Relaxed crystal structures

Pr6OsTe2 (P-62m), relaxed in r2SCAN+rVV10:
{"group": "P-62m", "cell": {"a": 8.681, "c": 4.084}, "sites": [["Pr", "3f", 0.4054, 0, 0], ["Pr", "3g", 0.7608, 0, 0.5], ["Os", "1a", 0, 0, 0], ["Te", "2d", "1/3", "2/3", 0.5]]}

Sc6OsTe2 (P-62m), relaxed in r2SCAN+rVV10:
{"group": "P-62m", "cell": {"a": 7.686, "c": 3.872}, "sites": [["Sc", "3f", 0.3842, 0, 0], ["Sc", "3g", 0.7617, 0, 0.5], ["Os", "1a", 0, 0, 0], ["Te", "2d", "1/3", "2/3", 0.5]]}

Y6OsTe2 (P-62m), relaxed in r2SCAN+rVV10:
{"group": "P-62m", "cell": {"a": 8.268, "c": 4.078}, "sites": [["Y", "3f", 0.3911, 0, 0], ["Y", "3g", 0.7609, 0, 0.5], ["Os", "1a", 0, 0, 0], ["Te", "2d", "1/3", "2/3", 0.5]]}

Ti6OsTe2 (P-62m), relaxed in r2SCAN+rVV10:
{"group": "P-62m", "cell": {"a": 7.335, "c": 3.437}, "sites": [["Ti", "3f", 0.3992, 0, 0], ["Ti", "3g", 0.7491, 0, 0.5], ["Os", "1a", 0, 0, 0], ["Te", "2d", "1/3", "2/3", 0.5]]}

La6OsTe2 (P-62m), relaxed in r2SCAN+rVV10:
{"group": "P-62m", "cell": {"a": 8.792, "c": 4.095}, "sites": [["La", "3f", 0.4091, 0, 0], ["La", "3g", 0.7631, 0, 0.5], ["Os", "1a", 0, 0, 0], ["Te", "2d", "1/3", "2/3", 0.5]]}

Zr6MoTe2 (P-62m), relaxed in r2SCAN+rVV10:
{"group": "P-62m", "cell": {"a": 7.881, "c": 3.656}, "sites": [["Zr", "3f", 0.4047, 0, 0], ["Zr", "3g", 0.7494, 0, 0.5], ["Mo", "1a", 0, 0, 0], ["Te", "2d", "1/3", "2/3", 0.5]]}

Zr6ReTe2 (P-62m), relaxed in r2SCAN+rVV10:
{"group": "P-62m", "cell": {"a": 7.906, "c": 3.615}, "sites": [["Zr", "3f", 0.4012, 0, 0], ["Zr", "3g", 0.7478, 0, 0.5], ["Re", "1a", 0, 0, 0], ["Te", "2d", "1/3", "2/3", 0.5]]}
